Relaxed crystal structures

CuNb2Te4 (Pm), relaxed in r2SCAN:
{"group": "Pm", "cell": {"a": 6.758, "b": 3.698, "c": 7.337, "beta": 107.8}, "sites": [["Cu", "1a", 0, 0, 0], ["Nb", "1a", 0.2182, 0, 0.4219], ["Nb", "1b", 0.5843, 0.5, 0.4101], ["Te", "1a", 0.402, 0, 0.1285], ["Te", "1a", 0.8988, 0, 0.6325], ["Te", "1b", 0.4102, 0.5, 0.7008], ["Te", "1b", 0.9022, 0.5, 0.2061]]}

CuV2S4 (Fd-3m), relaxed in PBEsol:
{"group": "Fd-3m", "origin": 2, "cell": {"a": 9.657}, "sites": [["Cu", "8a", 0.125, 0.125, 0.125], ["V", "16d", 0.5, 0.5, 0.5], ["S", "32e", 0.2552, 0.2552, 0.2552]]}

CuV2S4 (F-43m), relaxed in r2SCAN:
{"group": "F-43m", "cell": {"a": 9.845}, "sites": [["Cu", "4a", 0, 0, 0], ["Cu", "4c", 0.25, 0.25, 0.25], ["V", "16e", 0.618, 0.618, 0.618], ["S", "16e", 0.3785, 0.3785, 0.3785], ["S", "16e", 0.8667, 0.8667, 0.8667]]}

CuV2S4 (Cm), relaxed in r2SCAN:
{"group": "Cm", "cell": {"a": 11.959, "b": 6.833, "c": 6.035, "beta": 92.72}, "sites": [["Cu", "2a", 0, 0, 0], ["Cu", "2a", 0.3043, 0, 0.8374], ["V", "2a", 0.1159, 0, 0.4141], ["V", "2a", 0.6391, 0, 0.4213], ["V", "4b", 0.3494, 0.2351, 0.4447], ["S", "2a", 0.2742, 0, 0.1938], ["S", "2a", 0.4583, 0, 0.6496], ["S", "2a", 0.7843, 0, 0.1978], ["S", "2a", 0.9494, 0, 0.6438], ["S", "4b", 0.0222, 0.2582, 0.2223], ["S", "4b", 0.1974, 0.2489, 0.6738]]}

CuV2S4 (P-3m1), no spin, relaxed in r2SCAN:
{"group": "P-3m1", "cell": {"a": 6.529, "c": 6.383}, "sites": [["Cu", "2d", "1/3", "2/3", 0.4364], ["V", "1a", 0, 0, 0], ["V", "3e", 0.5, 0, 0], ["S", "2d", "1/3", "2/3", 0.7771], ["S", "6i", 0.1659, 0.8341, 0.2257]]}

NaCu2TiTe3 (R3m), relaxed in r2SCAN:
{"group": "R3m", "cell": {"a": 4.157, "c": 33.341}, "sites": [["Ti", "3a", 0, 0, 0], ["Na", "3a", 0, 0, 0.2231], ["Cu", "3a", 0, 0, 0.7525], ["Cu", "3a", 0, 0, 0.4642], ["Te", "3a", 0, 0, 0.6206], ["Te", "3a", 0, 0, 0.3841], ["Te", "3a", 0, 0, 0.828]]}

FeCoCu2Be3 (I4mm), relaxed in r2SCAN:
{"group": "I4mm", "cell": {"a": 2.596, "c": 19.679}, "sites": [["Be", "2a", 0, 0, 0], ["Be", "2a", 0, 0, 0.1495], ["Be", "2a", 0, 0, 0.8807], ["Fe", "2a", 0, 0, 0.5758], ["Co", "2a", 0, 0, 0.4406], ["Cu", "2a", 0, 0, 0.7186], ["Cu", "2a", 0, 0, 0.3077]]}

Ti2Fe2CuSb2 (R3m), relaxed in r2SCAN:
{"group": "R3m", "cell": {"a": 4.29, "c": 20.877}, "sites": [["Sb", "3a", 0, 0, 0], ["Fe", "3a", 0, 0, 0.1271], ["Ti", "3a", 0, 0, 0.2516], ["Cu", "3a", 0, 0, 0.3809], ["Sb", "3a", 0, 0, 0.5097], ["Fe", "3a", 0, 0, 0.6332], ["Ti", "3a", 0, 0, 0.7639]]}

Co2NiCuBe3 (I4mm), relaxed in r2SCAN:
{"group": "I4mm", "cell": {"a": 2.623, "c": 18.919}, "sites": [["Be", "2a", 0, 0, 0], ["Be", "2a", 0, 0, 0.133], ["Be", "2a", 0, 0, 0.8522], ["Ni", "2a", 0, 0, 0.5651], ["Cu", "2a", 0, 0, 0.4262], ["Co", "2a", 0, 0, 0.7045], ["Co", "2a", 0, 0, 0.2832]]}

FeCoCu2Be3 (I4mm), relaxed in r2SCAN:
{"group": "I4mm", "cell": {"a": 2.729, "c": 18.418}, "sites": [["Be", "2a", 0, 0, 0], ["Be", "2a", 0, 0, 0.1419], ["Be", "2a", 0, 0, 0.8566], ["Cu", "2a", 0, 0, 0.5701], ["Cu", "2a", 0, 0, 0.4301], ["Fe", "2a", 0, 0, 0.7148], ["Co", "2a", 0, 0, 0.2891]]}

Ba2CoCu2N2 (Cmce), relaxed in PBEsol:
{"group": "Cmce", "cell": {"a": 7.322, "b": 10.257, "c": 7.168}, "sites": [["Ba", "8f", 0, 0.3271, 0.093], ["Cu", "8e", 0.25, 0.0674, 0.25], ["Co", "4a", 0, 0, 0], ["N", "8f", 0, 0.0733, 0.2308]]}

Ba2Ni2CuN2 (C2/c), relaxed in PBEsol:
{"group": "C2/c", "cell": {"a": 7.158, "b": 10.157, "c": 7.319, "beta": 89.58}, "sites": [["Ba", "8f", 0.7547, 0.08, 0.0885], ["Ni", "4c", 0.25, 0.25, 0], ["Ni", "4e", 0, 0.8235, 0.25], ["Cu", "4e", 0, 0.3248, 0.25], ["N", "8f", 0.7519, 0.8229, 0.228]]}

FeCoCu2Be3 (Cmcm), relaxed in r2SCAN:
{"group": "Cmcm", "cell": {"a": 3.673, "b": 19.663, "c": 3.667}, "sites": [["Fe", "4c", 0, 0.3173, 0.25], ["Co", "4c", 0, 0.1816, 0.25], ["Be", "4c", 0, 0.75, 0.25], ["Be", "4c", 0, 0.8845, 0.25], ["Be", "4c", 0, 0.6154, 0.25], ["Cu", "4c", 0, 0.4557, 0.25], ["Cu", "4c", 0, 0.0449, 0.25]]}

Co5Cu3Be6 (P4/mmm), relaxed in r2SCAN:
{"group": "P4/mmm", "cell": {"a": 2.592, "c": 19.154}, "sites": [["Co", "1a", 0, 0, 0], ["Cu", "2h", 0.5, 0.5, 0.0937], ["Be", "2g", 0, 0, 0.1694], ["Co", "2h", 0.5, 0.5, 0.2309], ["Be", "2g", 0, 0, 0.2973], ["Co", "2h", 0.5, 0.5, 0.3638], ["Be", "2g", 0, 0, 0.4238], ["Cu", "1d", 0.5, 0.5, 0.5]]}

Co5Cu3Be6 (P4/mmm), relaxed in PBEsol:
{"group": "P4/mmm", "cell": {"a": 2.585, "c": 18.997}, "sites": [["Co", "1a", 0, 0, 0], ["Cu", "2h", 0.5, 0.5, 0.0909], ["Be", "2g", 0, 0, 0.1663], ["Co", "2h", 0.5, 0.5, 0.2289], ["Be", "2g", 0, 0, 0.2959], ["Co", "2h", 0.5, 0.5, 0.363], ["Be", "2g", 0, 0, 0.4238], ["Cu", "1d", 0.5, 0.5, 0.5]]}
